Relaxed structures from a DFT study of these cases:
- V (Im-3m)
- pseudomorphic V on Pt(110)

They can include metastable forms and reference structures, such as a clean host or a free molecule. Learned potentials proposed many of the starting structures, and made any amorphous part.

Whole layers (Pt11V, net moment 0.5 μB), relaxed in r2SCAN+rVV10 with the first 3 atoms held:
12
Lattice="2.7759 0 0 0 3.9257 0 0 0 35.9" pbc="T T F"
Pt 0 0 2
Pt 1.388 1.963 3.388
Pt 0 0 4.776
Pt 1.388 1.963 6.18
Pt 2.775 0 7.559
Pt 1.386 1.963 8.958
Pt 2.773 0 10.346
Pt 1.384 1.963 11.753
Pt 2.77 0 13.148
Pt 1.381 1.963 14.549
Pt 2.769 3.925 16.11
V 1.381 1.962 17.051

Whole layers (Pt11V, net moment 1 μB), relaxed in PBEsol with the first 3 atoms held:
12
Lattice="2.7707 0 0 0 3.9184 0 0 0 35.8332" pbc="T T F"
Pt 0 0 1.996
Pt 1.385 1.959 3.382
Pt 0 0 4.767
Pt 1.386 1.959 6.16
Pt 0.002 0 7.541
Pt 1.388 1.959 8.931
Pt 0.003 0 10.318
Pt 1.388 1.959 11.722
Pt 0.003 0 13.108
Pt 1.388 1.959 14.518
Pt 0.002 0 16.064
V 1.389 1.959 16.954

Whole layers (Pt11V, net moment 1.1 μB), relaxed in rev-vdW-DF2 with the first 3 atoms held:
12
Lattice="2.7964 0 0 0 3.9547 0 0 0 36.1653" pbc="T T F"
Pt 0 0 2.015
Pt 1.398 1.977 3.413
Pt 0 0 4.811
Pt 1.397 1.977 6.219
Pt 2.794 0 7.612
Pt 1.395 1.977 9.016
Pt 2.792 0 10.415
Pt 1.393 1.977 11.834
Pt 2.79 0 13.233
Pt 1.391 1.977 14.655
Pt 2.788 0 16.228
V 1.389 1.977 17.112

Whole layers (Pt11V, net moment 1.3 μB), relaxed in RPBE with the first 3 atoms held:
12
Lattice="2.8235 0 0 0 3.993 0 0 0 36.5153" pbc="T T F"
Pt 0 0 2.034
Pt 1.412 1.997 3.446
Pt 0 0 4.858
Pt 1.414 1.997 6.281
Pt 0.004 0 7.686
Pt 1.418 1.997 9.104
Pt 0.008 0 10.517
Pt 1.421 1.997 11.949
Pt 0.01 0 13.364
Pt 1.423 1.997 14.802
Pt 0.011 0 16.402
V 1.423 1.997 17.292

Whole layers (Pt11V2, net moment 0.7 μB), relaxed in PBEsol with the first 3 atoms held:
13
Lattice="2.7707 0 0 0 3.9184 0 0 0 35.8332" pbc="T T F"
Pt 0 0 1.996
Pt 1.385 1.959 3.382
Pt 0 0 4.767
Pt 1.385 1.96 6.16
Pt 0 0.001 7.54
Pt 1.385 1.96 8.928
Pt 0 0 10.32
Pt 1.386 1.959 11.712
Pt 0 3.917 13.118
Pt 1.386 1.961 14.524
Pt 0 0.033 16.008
V 1.385 1.984 17.134
V 0 3.69 18.444

Whole layers (Pt11V2, net moment 0.8 μB), relaxed in rev-vdW-DF2 with the first 3 atoms held:
13
Lattice="2.7964 0 0 0 3.9547 0 0 0 36.1653" pbc="T T F"
Pt 0 0 2.015
Pt 1.398 1.977 3.413
Pt 0 0 4.811
Pt 1.398 1.977 6.219
Pt 0 0 7.611
Pt 1.398 1.977 9.012
Pt 0 0 10.418
Pt 1.398 1.977 11.824
Pt 0.001 0 13.245
Pt 1.399 1.977 14.666
Pt 0.001 0 16.167
V 1.399 1.977 17.297
V 0.002 0 18.629

Whole layers (Pt11V2, net moment 0.8 μB), relaxed in RPBE with the first 3 atoms held:
13
Lattice="2.8235 0 0 0 3.993 0 0 0 36.5153" pbc="T T F"
Pt 0 0 2.034
Pt 1.412 1.997 3.446
Pt 0 0 4.858
Pt 1.412 1.997 6.282
Pt 2.823 0 7.685
Pt 1.41 1.997 9.1
Pt 2.822 0 10.521
Pt 1.41 1.997 11.939
Pt 2.821 0 13.376
Pt 1.409 1.997 14.812
Pt 2.82 0 16.333
V 1.407 1.997 17.468
V 2.817 0 18.854

Whole layers (Pt11V2, net moment 1 μB), relaxed in r2SCAN+rVV10 with the first 3 atoms held:
13
Lattice="2.7759 0 0 0 3.9257 0 0 0 35.9" pbc="T T F"
Pt 0 0 2
Pt 1.388 1.963 3.388
Pt 0 0 4.776
Pt 1.389 1.963 6.18
Pt 0.001 0 7.557
Pt 1.388 1.963 8.95
Pt 2.775 0 10.348
Pt 1.386 1.963 11.74
Pt 2.773 0 13.156
Pt 1.385 1.963 14.562
Pt 2.773 0 16.063
V 1.386 1.963 17.186
V 2.774 0 18.643

Whole layers (Pt11V2, net moment 2.9 μB), relaxed in r2SCAN+rVV10 with the first 3 atoms held:
13
Lattice="2.7759 0 0 0 3.9257 0 0 0 35.9" pbc="T T F"
Pt 0 0 2
Pt 1.388 1.963 3.388
Pt 0 0 4.776
Pt 1.388 1.963 6.179
Pt 2.775 0 7.558
Pt 1.387 1.963 8.95
Pt 2.775 0.001 10.349
Pt 1.387 1.965 11.742
Pt 2.774 0.003 13.158
Pt 1.386 1.965 14.563
Pt 2.774 0.003 16.067
V 1.386 1.965 17.186
V 2.774 0.003 18.646

Whole layers (Pt11V3, net moment 1.8 μB), relaxed in r2SCAN+rVV10 with the first 3 atoms held:
14
Lattice="2.7759 0 0 0 3.9257 0 0 0 35.9" pbc="T T F"
Pt 0 0 2
Pt 1.388 1.963 3.388
Pt 0 0 4.776
Pt 1.387 1.963 6.179
Pt 2.775 0 7.558
Pt 1.386 1.963 8.951
Pt 2.773 0 10.348
Pt 1.384 1.962 11.746
Pt 2.771 3.925 13.155
Pt 1.381 1.962 14.567
Pt 2.768 3.925 16.074
V 1.379 1.962 17.15
V 2.766 3.925 18.628
V 1.377 1.962 19.692

Whole layers (Pt11V3, net moment 1.3 μB), relaxed in r2SCAN+rVV10 with the first 3 atoms held:
14
Lattice="2.7759 0 0 0 3.9257 0 0 0 35.9" pbc="T T F"
Pt 0 0 2
Pt 1.388 1.963 3.388
Pt 0 0 4.776
Pt 1.388 1.963 6.179
Pt 0 0 7.558
Pt 1.39 1.963 8.951
Pt 0.003 0 10.348
Pt 1.389 1.964 11.741
Pt 0.002 0.001 13.152
Pt 1.381 1.964 14.561
Pt 2.755 0.001 16.048
V 1.5 1.964 17.178
V 0.667 0.001 18.508
V 2.355 1.964 19.565

Whole layers (Pt11V3, net moment 0.4 μB), relaxed in PBEsol with the first 3 atoms held:
14
Lattice="2.7707 0 0 0 3.9184 0 0 0 35.8332" pbc="T T F"
Pt 0 0 1.996
Pt 1.385 1.959 3.382
Pt 0 0 4.767
Pt 1.385 1.959 6.16
Pt 2.77 0 7.538
Pt 1.385 1.959 8.927
Pt 2.77 0 10.315
Pt 1.383 1.959 11.706
Pt 2.77 0 13.11
Pt 1.381 1.959 14.514
Pt 2.767 0 15.995
V 1.472 1.959 17.146
V 0.576 3.917 18.461
V 2.271 1.958 19.418

Whole layers (Pt11V3, net moment 0.5 μB), relaxed in rev-vdW-DF2 with the first 3 atoms held:
14
Lattice="2.7964 0 0 0 3.9547 0 0 0 36.1653" pbc="T T F"
Pt 0 0 2.015
Pt 1.398 1.977 3.413
Pt 0 0 4.811
Pt 1.398 1.977 6.22
Pt 0 0 7.609
Pt 1.399 1.977 9.012
Pt 0 0 10.413
Pt 1.397 1.977 11.817
Pt 0.001 0 13.236
Pt 1.394 1.977 14.654
Pt 2.794 0 16.152
V 1.493 1.977 17.304
V 0.585 0 18.625
V 2.292 1.977 19.581

Whole layers (Pt11V3, net moment 0.7 μB), relaxed in RPBE with the first 3 atoms held:
14
Lattice="2.8235 0 0 0 3.993 0 0 0 36.5153" pbc="T T F"
Pt 0 0 2.034
Pt 1.412 1.997 3.446
Pt 0 0 4.858
Pt 1.412 1.997 6.282
Pt 2.823 0 7.683
Pt 1.411 1.997 9.1
Pt 0 0 10.517
Pt 1.412 1.996 11.935
Pt 0.003 0 13.369
Pt 1.409 1.996 14.806
Pt 2.817 0 16.321
V 1.503 1.996 17.474
V 0.608 0 18.825
V 2.314 1.997 19.819

Whole layers (Pt11V3, net moment 3.7 μB), relaxed in r2SCAN+rVV10 with the first 3 atoms held:
14
Lattice="2.7759 0 0 0 3.9257 0 0 0 35.9" pbc="T T F"
Pt 0 0 2
Pt 1.388 1.963 3.388
Pt 0 0 4.776
Pt 1.388 1.963 6.178
Pt 0 0 7.559
Pt 1.388 1.963 8.95
Pt 0 0 10.351
Pt 1.388 1.963 11.742
Pt 0 0 13.158
Pt 1.388 1.963 14.56
Pt 0 0 16.103
V 1.388 1.963 17.087
V 1.388 0 18.499
V 1.388 1.963 19.778

Whole layers (Pt11V3, net moment 2.4 μB), relaxed in r2SCAN+rVV10 with the first 3 atoms held:
14
Lattice="2.7759 0 0 0 3.9257 0 0 0 35.9" pbc="T T F"
Pt 0 0 2
Pt 1.388 1.963 3.388
Pt 0 0 4.776
Pt 1.39 1.963 6.178
Pt 0.003 0 7.558
Pt 1.39 1.963 8.951
Pt 0 0 10.349
Pt 1.387 1.963 11.742
Pt 2.772 0 13.153
Pt 1.393 1.963 14.564
Pt 0.019 0 16.051
V 1.274 1.963 17.178
V 2.109 0 18.51
V 0.419 1.963 19.568

Whole layers (Pt11V3, net moment 2.7 μB), relaxed in r2SCAN+rVV10 with the first 3 atoms held:
14
Lattice="2.7759 0 0 0 3.9257 0 0 0 35.9" pbc="T T F"
Pt 0 0 2
Pt 1.388 1.963 3.388
Pt 0 0 4.776
Pt 1.388 1.963 6.18
Pt 0 0 7.555
Pt 1.388 1.963 8.954
Pt 0 0 10.342
Pt 1.388 1.962 11.738
Pt 0 3.925 13.129
Pt 1.388 1.962 14.56
Pt 0 3.925 15.886
V 0 1.962 17.268
V 1.388 3.924 18.249
V 1.388 1.961 19.617

Whole layers (Pt11V3, net moment 1.9 μB), relaxed in r2SCAN+rVV10 with the first 3 atoms held:
14
Lattice="2.7759 0 0 0 3.9257 0 0 0 35.9" pbc="T T F"
Pt 0 0 2
Pt 1.388 1.963 3.388
Pt 0 0 4.776
Pt 1.388 1.963 6.181
Pt 0 0 7.553
Pt 1.388 1.963 8.955
Pt 0 0 10.337
Pt 1.388 1.963 11.74
Pt 0 0 13.131
Pt 1.388 1.963 14.562
Pt 0 0 15.929
V 0 1.963 17.278
V 0 3.925 18.713
V 1.388 1.962 19.495

Whole layers (Pt11V3, net moment 2.4 μB), relaxed in r2SCAN+rVV10 with the first 3 atoms held:
14
Lattice="2.7759 0 0 0 3.9257 0 0 0 35.9" pbc="T T F"
Pt 0 0 2
Pt 1.388 1.963 3.388
Pt 0 0 4.776
Pt 1.386 1.963 6.178
Pt 2.773 0 7.558
Pt 1.386 1.963 8.951
Pt 0 3.925 10.349
Pt 1.389 1.962 11.743
Pt 0.004 3.925 13.153
Pt 1.384 1.962 14.564
Pt 2.758 3.925 16.051
V 1.502 1.962 17.178
V 0.668 3.925 18.511
V 2.357 1.962 19.568

Whole layers (Pt11V, net moment 0.4 μB), relaxed in r2SCAN+rVV10 with the first 3 atoms held:
12
Lattice="2.7759 0 0 0 3.9257 0 0 0 35.9" pbc="T T F"
Pt 0 0 2
Pt 1.388 1.963 3.388
Pt 0 0 4.776
Pt 1.387 1.963 6.18
Pt 2.774 0 7.55
Pt 1.385 1.963 8.962
Pt 2.772 0 10.333
Pt 1.384 1.963 11.732
Pt 2.771 0.001 13.132
Pt 1.383 1.963 14.514
V 2.771 0.001 15.802
Pt 1.383 1.963 17.135

Whole layers (Pt11V), relaxed in PBEsol with the first 3 atoms held:
12
Lattice="2.7707 0 0 0 3.9184 0 0 0 35.8332" pbc="T T F"
Pt 0 0 1.996
Pt 1.385 1.959 3.382
Pt 0 0 4.767
Pt 1.385 1.959 6.165
Pt 0 0 7.533
Pt 1.386 1.959 8.943
Pt 0 0 10.313
Pt 1.386 1.959 11.705
Pt 0.001 0 13.11
Pt 1.386 1.959 14.479
V 0.001 0 15.716
Pt 1.386 1.959 17.06

Whole layers (Pt11V), relaxed in rev-vdW-DF2 with the first 3 atoms held:
12
Lattice="2.7964 0 0 0 3.9547 0 0 0 36.1653" pbc="T T F"
Pt 0 0 2.015
Pt 1.398 1.977 3.413
Pt 0 0 4.811
Pt 1.398 1.977 6.224
Pt 0 0 7.604
Pt 1.398 1.977 9.028
Pt 0 0 10.411
Pt 1.398 1.977 11.815
Pt 0 0 13.235
Pt 1.398 1.977 14.617
V 2.796 0 15.848
Pt 1.398 1.977 17.221

Whole layers (Pt11V, net moment 0.7 μB), relaxed in RPBE with the first 3 atoms held:
12
Lattice="2.8235 0 0 0 3.993 0 0 0 36.5153" pbc="T T F"
Pt 0 0 2.034
Pt 1.412 1.997 3.446
Pt 0 0 4.858
Pt 1.412 1.997 6.286
Pt 0.001 0 7.677
Pt 1.413 1.996 9.116
Pt 0.001 0 10.511
Pt 1.413 1.996 11.928
Pt 0.002 0 13.364
Pt 1.415 1.996 14.76
V 0.005 0 16.009
Pt 1.417 1.996 17.397
